Relaxed structures from a DFT study of interstitial H near the interface of pseudomorphic Si0.5Ge0.5 on Si(001)

They can include metastable forms and reference structures, such as a clean host or a free molecule. Learned potentials proposed many of the starting structures, and made any amorphous part.

A periodic cell (Ge60HSi180, charge -1), relaxed in r2SCAN:
241
Lattice="12.174 0 0 0 12.174 0 0 0 33.1968" pbc="T T T"
Ge 7.908 0.597 0.704
Si 11.588 1.819 0.689
Si 3.043 3.024 0.743
Si 6.673 4.267 0.685
Ge 10.344 5.473 0.681
Ge 1.832 6.673 0.729
Si 5.465 7.966 0.701
Ge 9.116 9.164 0.714
Ge 0.626 10.312 0.713
Si 4.267 11.574 0.738
Ge 0.024 0.022 2.123
Si 3.652 1.209 2.123
Ge 7.25 2.454 2.12
Ge 10.995 3.629 2.111
Si 2.414 4.819 2.123
Ge 6.074 6.111 2.066
Ge 9.785 7.318 2.141
Si 1.227 8.498 2.136
Si 4.892 9.764 2.108
Si 8.48 10.963 2.138
Si 1.863 0.614 3.524
Si 5.445 1.792 3.527
Ge 9.127 3.042 3.531
Si 0.626 4.258 3.53
Ge 4.229 5.476 3.51
Ge 7.899 6.729 3.537
Si 11.635 7.88 3.529
Ge 3.057 9.149 3.519
Si 6.682 10.362 3.521
Ge 10.318 11.556 3.518
Si 0.024 6.065 4.898
Si 3.648 7.305 4.91
Si 7.286 8.562 4.906
Ge 10.992 9.7 4.916
Si 2.466 11.003 4.913
Si 6.081 12.171 4.909
Ge 9.724 1.211 4.999
Ge 1.224 2.427 4.951
Ge 4.863 3.619 4.951
Ge 8.498 4.872 4.972
Si 7.851 0.614 6.335
Ge 1.845 6.66 6.319
Ge 5.475 7.902 6.298
Ge 9.122 9.088 6.331
Ge 0.645 10.416 6.341
Si 4.267 11.594 6.285
Si 11.575 1.814 6.38
Si 3.037 3.054 6.37
Si 6.687 4.217 6.359
Ge 10.394 5.476 6.355
Ge 3.658 1.212 7.748
Si 7.264 2.412 7.722
Si 10.992 3.624 7.731
Ge 1.205 8.521 7.743
Ge 4.854 9.776 7.707
Ge 8.55 10.986 7.73
Si 0.008 0.036 7.789
Si 2.465 4.848 7.752
Ge 6.086 6.049 7.757
Si 9.721 7.277 7.764
Si 5.486 1.858 9.148
Ge 9.13 3.012 9.083
Si 7.924 6.688 9.129
Si 10.382 11.545 9.146
Si 1.821 0.618 9.163
Ge 0.631 4.236 9.159
Si 4.25 5.438 9.152
Ge 11.529 7.899 9.185
Ge 3.037 9.149 9.183
Ge 6.701 10.363 9.155
Si 4.838 3.633 10.537
Ge 8.518 4.865 10.523
Si 2.404 10.996 10.538
Ge 6.109 0.057 10.579
Ge 9.739 1.179 10.555
Si 1.268 2.415 10.573
Si 0.038 6.072 10.565
Ge 3.669 7.259 10.579
Ge 7.317 8.492 10.568
Si 10.919 9.749 10.557
Ge 10.376 5.484 11.949
Ge 0.589 10.362 11.939
Si 7.937 0.613 12.01
Ge 11.607 1.806 11.969
Si 3.058 3.04 11.96
Ge 6.671 4.207 11.955
Si 1.831 6.631 11.961
Si 5.495 7.88 11.971
Si 9.128 9.178 11.961
Ge 4.215 11.599 11.952
Ge 1.23 8.476 13.332
Ge 4.891 9.726 13.34
Si 3.655 1.253 13.358
Si 7.335 2.413 13.383
Ge 10.956 3.646 13.416
Si 2.442 4.843 13.36
Ge 6.062 6.065 13.405
Ge 9.697 7.333 13.365
Si 8.561 10.974 13.359
Si 12.158 12.154 13.384
Ge 1.828 0.613 14.738
Ge 5.491 1.81 14.787
Si 9.104 3.039 14.79
Si 0.643 4.27 14.754
Si 4.221 5.444 14.793
Si 7.908 6.647 14.783
Ge 11.557 7.937 14.792
Ge 3.067 9.075 14.791
Ge 6.73 10.387 14.771
Si 10.357 11.566 14.755
Si 6.127 0.008 16.227
Ge 9.692 1.192 16.188
Ge 1.221 2.464 16.186
Si 4.874 3.661 16.175
Si 8.522 4.85 16.165
Ge 0.012 6.058 16.189
Si 3.662 7.246 16.194
Ge 7.312 8.486 16.163
Si 10.953 9.781 16.158
Ge 2.442 10.95 16.198
Si 6.701 4.25 17.541
Si 9.17 9.099 17.507
Si 11.553 1.823 17.559
Si 3.081 3.051 17.567
Si 10.326 5.444 17.561
Si 1.848 6.693 17.576
Si 5.463 7.892 17.565
Si 0.579 10.348 17.567
Si 4.294 11.572 17.561
Si 7.933 0.47 17.659
Si 0.016 0.02 18.921
Si 3.677 1.22 18.924
Si 7.316 2.399 18.885
Si 10.947 3.635 18.923
Si 2.446 4.865 18.932
Si 6.093 6.071 18.918
Si 9.743 7.299 18.901
Si 1.204 8.516 18.922
Si 4.843 9.734 18.915
Si 8.606 10.693 19.12
H 9.051 9.386 20.106
Si 1.844 0.614 20.276
Si 5.496 1.845 20.277
Si 9.112 3.048 20.275
Si 0.604 4.258 20.277
Si 4.266 5.484 20.289
Si 7.913 6.71 20.267
Si 11.554 7.909 20.276
Si 3.026 9.135 20.279
Si 6.626 10.344 20.31
Si 10.396 11.613 20.311
Si 6.068 0.016 21.644
Si 9.742 1.244 21.649
Si 1.218 2.435 21.639
Si 4.873 3.658 21.646
Si 8.514 4.881 21.628
Si 0 6.089 21.637
Si 3.651 7.312 21.644
Si 7.302 8.529 21.635
Si 10.946 9.745 21.627
Si 2.431 10.96 21.647
Si 7.912 0.605 22.997
Si 11.566 1.838 23.01
Si 3.043 3.047 23.001
Si 6.699 4.268 23.004
Si 10.342 5.484 22.995
Si 1.824 6.699 23
Si 5.483 7.908 23.004
Si 9.127 9.137 22.992
Si 0.601 10.341 23
Si 4.254 11.574 23.008
Si 12.173 0.001 24.36
Si 3.644 1.222 24.368
Si 7.305 2.434 24.358
Si 10.957 3.665 24.366
Si 2.433 4.873 24.362
Si 6.079 6.087 24.37
Si 9.736 7.314 24.358
Si 1.222 8.527 24.365
Si 4.868 9.739 24.358
Si 8.521 10.955 24.363
Si 1.817 0.619 25.725
Si 5.477 1.83 25.72
Si 9.13 3.046 25.722
Si 0.607 4.274 25.727
Si 4.257 5.475 25.728
Si 7.913 6.697 25.721
Si 11.564 7.919 25.721
Si 3.045 9.134 25.723
Si 6.692 10.35 25.719
Si 10.345 11.571 25.722
Si 6.083 0.002 27.079
Si 9.738 1.222 27.086
Si 1.214 2.446 27.086
Si 4.868 3.65 27.087
Si 8.52 4.87 27.085
Si 12.173 6.098 27.09
Si 3.65 7.307 27.082
Si 7.302 8.523 27.081
Si 10.954 9.745 27.083
Si 2.432 10.963 27.078
Si 7.907 0.611 28.442
Si 11.565 1.833 28.447
Si 3.042 3.049 28.447
Si 6.695 4.259 28.448
Si 10.345 5.481 28.447
Si 1.826 6.706 28.449
Si 5.476 7.909 28.439
Si 9.125 9.136 28.444
Si 0.609 10.357 28.44
Si 4.257 11.57 28.44
Si 0.009 0.008 29.806
Si 3.648 1.22 29.805
Si 7.298 2.43 29.812
Si 10.958 3.656 29.81
Si 2.439 4.878 29.807
Si 6.08 6.085 29.805
Si 9.729 7.307 29.805
Si 1.218 8.537 29.805
Si 4.867 9.738 29.792
Si 8.517 10.964 29.807
Si 1.835 0.608 31.179
Si 5.465 1.829 31.174
Si 9.129 3.039 31.166
Si 0.619 4.258 31.165
Si 4.26 5.482 31.179
Si 7.899 6.698 31.167
Si 11.56 7.921 31.154
Si 3.049 9.137 31.165
Si 6.684 10.351 31.158
Si 10.354 11.575 31.156
Si 9.766 1.223 32.528
Si 1.236 2.437 32.541
Si 4.846 3.649 32.547
Si 8.486 4.857 32.514
Si 0.006 6.094 32.496
Si 3.668 7.321 32.531
Si 7.278 8.525 32.521
Si 10.955 9.749 32.507
Si 2.472 10.96 32.538
Si 6.056 12.166 32.523

A periodic cell (Ge60HSi180, net moment 1 μB), relaxed in r2SCAN:
241
Lattice="12.174 0 0 0 12.174 0 0 0 33.1968" pbc="T T T"
Ge 7.905 0.603 0.703
Si 11.586 1.825 0.687
Si 3.04 3.03 0.742
Si 6.668 4.274 0.686
Ge 10.34 5.479 0.681
Ge 1.829 6.678 0.729
Si 5.461 7.972 0.701
Ge 9.114 9.17 0.714
Ge 0.625 10.32 0.714
Si 4.264 11.579 0.737
Ge 0.022 0.029 2.122
Si 3.649 1.214 2.12
Ge 7.247 2.459 2.117
Ge 10.993 3.635 2.109
Si 2.411 4.824 2.121
Ge 6.07 6.116 2.064
Ge 9.781 7.324 2.139
Si 1.225 8.504 2.134
Si 4.889 9.769 2.106
Si 8.477 10.968 2.135
Si 1.861 0.618 3.521
Si 5.443 1.795 3.523
Ge 9.124 3.045 3.526
Si 0.623 4.261 3.526
Ge 4.227 5.479 3.507
Ge 7.896 6.732 3.533
Si 11.632 7.883 3.524
Ge 3.055 9.152 3.516
Si 6.68 10.365 3.517
Ge 10.316 11.56 3.514
Si 6.078 0 4.903
Ge 1.222 2.43 4.945
Ge 4.861 3.621 4.945
Si 0.021 6.067 4.891
Si 3.645 7.308 4.905
Si 7.284 8.565 4.9
Ge 10.99 9.703 4.909
Si 2.464 11.005 4.908
Ge 9.722 1.214 4.992
Ge 8.495 4.874 4.965
Si 7.849 0.615 6.327
Ge 10.393 5.476 6.346
Ge 1.843 6.659 6.312
Ge 5.473 7.902 6.29
Ge 9.12 9.089 6.322
Ge 0.643 10.416 6.332
Si 4.265 11.595 6.277
Si 11.575 1.814 6.372
Si 3.036 3.054 6.362
Si 6.686 4.218 6.351
Ge 3.657 1.213 7.739
Si 7.263 2.412 7.713
Si 10.991 3.623 7.721
Si 2.464 4.848 7.742
Ge 6.085 6.049 7.747
Ge 1.203 8.521 7.733
Ge 4.852 9.775 7.697
Ge 8.549 10.986 7.72
Si 0.006 0.035 7.778
Si 9.72 7.277 7.753
Si 1.82 0.613 9.15
Si 5.485 1.857 9.138
Ge 9.13 3.01 9.071
Ge 0.63 4.233 9.148
Si 4.25 5.436 9.14
Si 7.923 6.688 9.117
Ge 6.701 10.363 9.143
Si 10.381 11.544 9.133
Ge 11.528 7.898 9.173
Ge 3.036 9.147 9.171
Ge 9.739 1.177 10.541
Si 4.837 3.632 10.525
Ge 8.518 4.863 10.507
Si 0.039 6.07 10.55
Si 10.918 9.748 10.543
Si 2.405 10.992 10.525
Ge 6.11 0.055 10.566
Si 1.265 2.407 10.557
Ge 3.668 7.255 10.565
Ge 7.316 8.491 10.555
Si 3.053 3.032 11.94
Ge 6.672 4.21 11.939
Ge 10.377 5.48 11.931
Si 1.832 6.624 11.946
Si 9.129 9.174 11.945
Ge 0.589 10.358 11.922
Ge 4.219 11.593 11.939
Si 7.938 0.611 11.996
Ge 11.607 1.798 11.957
Si 5.495 7.874 11.954
Si 3.651 1.247 13.339
Si 2.434 4.828 13.339
Ge 9.699 7.329 13.345
Ge 1.233 8.473 13.311
Ge 4.89 9.716 13.323
Si 8.565 10.971 13.342
Si 7.336 2.414 13.364
Ge 10.962 3.644 13.397
Ge 6.062 6.064 13.391
Si 12.163 12.146 13.373
Ge 1.833 0.606 14.73
Si 0.642 4.26 14.746
Ge 6.739 10.366 14.748
Si 10.362 11.549 14.741
Ge 5.485 1.82 14.759
Si 9.104 3.053 14.764
Si 4.214 5.423 14.76
Si 7.913 6.649 14.765
Ge 11.563 7.927 14.766
Ge 3.068 9.066 14.774
Ge 9.728 1.208 16.146
Si 10.974 9.764 16.144
Ge 1.223 2.454 16.179
Si 4.866 3.656 16.161
Si 8.518 4.854 16.152
Ge 0.016 6.058 16.174
Si 3.647 7.216 16.151
Ge 7.322 8.479 16.163
Ge 2.45 10.941 16.187
Si 6.089 12.165 16.173
Si 7.887 0.591 17.548
Si 6.693 4.254 17.523
Si 10.328 5.445 17.541
Si 5.45 7.844 17.509
Si 9.19 9.107 17.514
Si 11.556 1.823 17.563
Si 3.08 3.048 17.561
Si 1.849 6.688 17.565
Si 0.588 10.346 17.555
Si 4.298 11.566 17.561
Si 4.836 9.668 18.842
Si 8.581 10.927 18.848
Si 12.167 0 18.918
Si 3.66 1.212 18.921
Si 7.304 2.43 18.901
Si 10.948 3.642 18.92
Si 2.445 4.866 18.926
Si 6.09 6.066 18.908
Si 9.757 7.287 18.899
Si 1.219 8.521 18.91
Si 6.808 10.003 20.02
Si 1.82 0.624 20.274
Si 5.453 1.921 20.271
Si 9.126 3.025 20.275
Si 0.605 4.263 20.274
Si 4.256 5.511 20.283
Si 7.933 6.651 20.259
Si 11.573 7.899 20.272
Si 3.039 9.149 20.278
Si 10.344 11.557 20.283
H 6.373 11.264 20.943
Si 9.733 1.21 21.637
Si 1.209 2.446 21.642
Si 8.53 4.845 21.639
Si 0.003 6.085 21.641
Si 3.643 7.332 21.639
Si 7.334 8.439 21.65
Si 10.961 9.731 21.631
Si 2.43 10.978 21.633
Si 4.854 3.708 21.658
Si 5.972 0.346 21.895
Si 11.555 1.836 23.002
Si 3.031 3.062 23.007
Si 6.696 4.282 23.009
Si 10.347 5.483 23
Si 1.822 6.71 23.003
Si 5.47 7.929 22.999
Si 9.134 9.14 22.997
Si 0.605 10.36 22.997
Si 7.945 0.667 23.07
Si 4.194 11.602 23.066
Si 12.163 0.012 24.364
Si 3.614 1.257 24.404
Si 7.311 2.483 24.405
Si 10.952 3.664 24.369
Si 2.427 4.887 24.368
Si 6.085 6.108 24.367
Si 9.737 7.313 24.362
Si 1.212 8.536 24.361
Si 4.871 9.755 24.364
Si 8.512 10.959 24.367
Si 5.471 1.846 25.734
Si 0.6 4.281 25.73
Si 4.258 5.491 25.725
Si 7.912 6.714 25.728
Si 11.56 7.931 25.726
Si 3.038 9.147 25.72
Si 6.688 10.363 25.731
Si 10.338 11.579 25.727
Si 1.792 0.638 25.751
Si 9.138 3.079 25.756
Si 6.079 0.017 27.088
Si 9.734 1.233 27.094
Si 1.197 2.464 27.105
Si 4.866 3.669 27.094
Si 8.522 4.899 27.107
Si 12.167 6.108 27.091
Si 3.645 7.319 27.081
Si 7.299 8.536 27.089
Si 10.949 9.755 27.089
Si 2.427 10.974 27.082
Si 7.903 0.623 28.449
Si 1.822 6.715 28.448
Si 5.47 7.921 28.441
Si 0.606 10.366 28.443
Si 4.252 11.579 28.443
Si 11.554 1.845 28.461
Si 3.038 3.062 28.451
Si 6.692 4.273 28.456
Si 10.346 5.502 28.462
Si 9.122 9.148 28.452
Si 0.007 0.017 29.81
Si 3.645 1.231 29.806
Si 7.294 2.442 29.816
Si 10.949 3.669 29.819
Si 2.433 4.889 29.81
Si 6.075 6.097 29.809
Si 9.728 7.323 29.817
Si 1.214 8.544 29.807
Si 4.863 9.747 29.795
Si 8.514 10.975 29.812
Si 1.833 0.616 31.18
Si 5.461 1.838 31.175
Si 9.123 3.05 31.172
Si 0.615 4.266 31.169
Si 4.255 5.492 31.181
Si 7.895 6.708 31.17
Si 11.56 7.933 31.161
Si 3.045 9.144 31.166
Si 6.68 10.359 31.16
Si 10.352 11.584 31.16
Si 6.053 0 32.523
Si 9.762 1.231 32.529
Si 1.232 2.444 32.541
Si 4.842 3.657 32.547
Si 8.48 4.867 32.518
Si 0.002 6.101 32.499
Si 3.664 7.329 32.532
Si 7.274 8.534 32.523
Si 10.953 9.759 32.511
Si 2.469 10.967 32.538

A periodic cell (Ge60HSi180, charge +1), relaxed in r2SCAN:
241
Lattice="12.174 0 0 0 12.174 0 0 0 33.1968" pbc="T T T"
Ge 7.909 0.594 0.707
Si 11.589 1.817 0.692
Si 3.044 3.021 0.746
Si 6.675 4.264 0.689
Ge 10.344 5.47 0.683
Ge 1.832 6.67 0.731
Si 5.464 7.963 0.704
Ge 9.116 9.161 0.717
Ge 0.626 10.309 0.717
Si 4.267 11.57 0.741
Ge 0.024 0.02 2.124
Si 3.652 1.207 2.124
Ge 7.25 2.452 2.121
Ge 10.995 3.628 2.112
Si 2.413 4.817 2.124
Ge 6.074 6.108 2.066
Ge 9.784 7.316 2.141
Si 1.227 8.496 2.136
Si 4.891 9.761 2.109
Si 8.48 10.96 2.138
Si 1.861 0.615 3.523
Si 5.444 1.793 3.526
Ge 9.126 3.043 3.53
Si 0.624 4.259 3.528
Ge 4.228 5.477 3.508
Ge 7.897 6.731 3.534
Si 11.633 7.881 3.526
Ge 3.055 9.15 3.517
Si 6.68 10.364 3.519
Ge 10.316 11.558 3.516
Si 6.079 0 4.905
Ge 1.222 2.43 4.947
Ge 4.86 3.621 4.946
Si 0.021 6.067 4.893
Si 3.645 7.307 4.906
Si 7.284 8.565 4.901
Ge 10.991 9.703 4.911
Si 2.465 11.005 4.909
Ge 9.723 1.214 4.995
Ge 8.495 4.875 4.968
Si 7.848 0.62 6.328
Ge 10.39 5.482 6.347
Ge 1.841 6.664 6.312
Ge 5.471 7.908 6.29
Ge 9.119 9.094 6.322
Ge 0.642 10.423 6.333
Si 4.264 11.6 6.279
Si 11.573 1.819 6.374
Si 3.034 3.059 6.364
Si 6.683 4.224 6.353
Ge 3.655 1.22 7.741
Si 7.26 2.419 7.714
Si 10.988 3.631 7.721
Si 2.461 4.855 7.743
Ge 6.08 6.057 7.748
Ge 1.202 8.528 7.732
Ge 4.85 9.781 7.697
Ge 8.548 10.992 7.719
Si 0.006 0.043 7.78
Si 9.718 7.284 7.753
Si 5.481 1.87 9.139
Ge 9.125 3.023 9.07
Ge 0.626 4.245 9.149
Si 4.243 5.45 9.143
Si 7.918 6.7 9.115
Ge 6.697 10.374 9.142
Si 10.379 11.555 9.133
Si 1.817 0.626 9.153
Ge 11.525 7.91 9.171
Ge 3.033 9.158 9.171
Ge 9.733 1.19 10.537
Si 4.832 3.648 10.525
Ge 8.513 4.878 10.505
Si 0.035 6.085 10.548
Si 10.915 9.759 10.542
Si 2.402 11.004 10.525
Ge 6.106 0.068 10.564
Si 1.262 2.424 10.561
Ge 3.659 7.27 10.569
Ge 7.311 8.504 10.553
Si 3.049 3.058 11.945
Ge 6.666 4.23 11.938
Ge 10.37 5.502 11.925
Si 9.123 9.191 11.943
Ge 0.584 10.373 11.922
Ge 4.213 11.612 11.937
Si 7.933 0.628 11.993
Ge 11.598 1.815 11.952
Si 1.82 6.644 11.953
Si 5.489 7.891 11.952
Si 3.644 1.267 13.335
Si 2.432 4.856 13.35
Ge 9.692 7.349 13.344
Ge 1.216 8.492 13.322
Ge 4.882 9.734 13.32
Si 8.558 10.989 13.339
Si 7.332 2.434 13.357
Ge 10.96 3.668 13.386
Ge 6.057 6.085 13.392
Si 12.151 12.162 13.365
Ge 1.817 0.632 14.716
Si 9.101 3.083 14.75
Si 0.633 4.282 14.743
Ge 6.729 10.39 14.743
Si 10.354 11.564 14.74
Ge 5.478 1.846 14.751
Si 4.215 5.46 14.775
Si 7.908 6.672 14.765
Ge 11.54 7.954 14.783
Ge 3.061 9.084 14.773
Ge 9.736 1.243 16.122
Si 8.516 4.878 16.147
Si 6.079 0.016 16.163
Ge 1.215 2.475 16.173
Si 4.862 3.679 16.159
Ge 0.01 6.079 16.175
Si 3.651 7.256 16.178
Ge 7.313 8.504 16.159
Si 10.944 9.791 16.17
Ge 2.42 10.962 16.163
Si 7.89 0.646 17.512
Si 6.691 4.283 17.515
Si 10.323 5.463 17.541
Si 5.463 7.895 17.537
Si 9.148 9.138 17.543
Si 4.261 11.604 17.527
Si 11.553 1.839 17.56
Si 3.07 3.068 17.551
Si 1.845 6.702 17.568
Si 0.578 10.359 17.558
Si 12.166 0.012 18.916
Si 3.648 1.237 18.91
Si 7.296 2.461 18.894
Si 10.945 3.657 18.919
Si 2.438 4.874 18.923
Si 6.073 6.085 18.911
Si 9.761 7.309 18.903
Si 1.213 8.53 18.909
Si 4.802 9.736 18.852
Si 8.563 11.005 18.852
Si 6.588 10.652 20.042
Si 7.942 6.625 20.243
Si 1.822 0.621 20.272
Si 5.463 1.885 20.262
Si 9.127 3.025 20.272
Si 0.606 4.259 20.274
Si 4.258 5.485 20.284
Si 11.577 7.897 20.279
Si 3.027 9.148 20.286
Si 10.346 11.572 20.288
H 7.026 9.483 21.02
Si 9.74 1.215 21.646
Si 1.214 2.438 21.64
Si 0.007 6.077 21.645
Si 3.645 7.308 21.632
Si 10.961 9.727 21.627
Si 2.422 10.971 21.639
Si 6.057 0.084 21.655
Si 4.861 3.676 21.657
Si 8.535 4.831 21.654
Si 7.41 8.207 21.875
Si 7.921 0.601 23.005
Si 11.568 1.823 23.006
Si 3.038 3.041 23.006
Si 6.698 4.248 23.014
Si 10.361 5.463 23.009
Si 1.828 6.692 23.008
Si 0.603 10.347 23.004
Si 4.248 11.563 23
Si 5.431 7.868 23.066
Si 9.2 9.113 23.07
Si 3.65 1.216 24.368
Si 7.306 2.421 24.375
Si 10.961 3.641 24.375
Si 2.435 4.864 24.371
Si 6.086 6.046 24.409
Si 9.77 7.265 24.409
Si 1.218 8.52 24.365
Si 4.876 9.747 24.374
Si 8.514 10.95 24.379
Si 12.17 12.17 24.367
Si 1.824 0.605 25.727
Si 5.477 1.816 25.73
Si 9.134 3.033 25.733
Si 0.611 4.258 25.734
Si 7.919 6.682 25.749
Si 3.043 9.128 25.725
Si 6.696 10.338 25.742
Si 10.348 11.561 25.732
Si 4.249 5.455 25.752
Si 11.588 7.904 25.754
Si 9.74 1.21 27.098
Si 1.221 2.432 27.091
Si 4.871 3.633 27.104
Si 8.525 4.852 27.103
Si 0.01 6.076 27.108
Si 3.651 7.3 27.089
Si 7.306 8.512 27.099
Si 10.956 9.736 27.097
Si 2.436 10.955 27.086
Si 6.085 12.168 27.094
Si 5.475 7.9 28.449
Si 0.613 10.349 28.448
Si 4.258 11.559 28.45
Si 7.91 0.602 28.454
Si 11.571 1.822 28.453
Si 3.043 3.034 28.459
Si 6.697 4.246 28.461
Si 10.351 5.47 28.46
Si 1.834 6.694 28.462
Si 9.129 9.127 28.458
Si 0.013 -0.001 29.813
Si 3.651 1.209 29.815
Si 7.301 2.42 29.823
Si 10.963 3.643 29.818
Si 2.445 4.867 29.817
Si 6.081 6.075 29.812
Si 9.732 7.296 29.814
Si 1.219 8.527 29.812
Si 4.868 9.729 29.801
Si 8.52 10.956 29.817
Si 1.837 0.6 31.186
Si 5.466 1.821 31.182
Si 9.133 3.032 31.172
Si 0.622 4.25 31.172
Si 4.263 5.474 31.187
Si 7.9 6.691 31.172
Si 11.562 7.915 31.161
Si 3.049 9.13 31.172
Si 6.685 10.344 31.166
Si 10.357 11.569 31.163
Si 9.768 1.216 32.533
Si 1.238 2.431 32.547
Si 8.488 4.851 32.518
Si 0.007 6.087 32.501
Si 3.669 7.314 32.535
Si 7.279 8.519 32.526
Si 10.956 9.743 32.512
Si 2.472 10.953 32.544
Si 6.057 12.159 32.529
Si 4.849 3.642 32.553
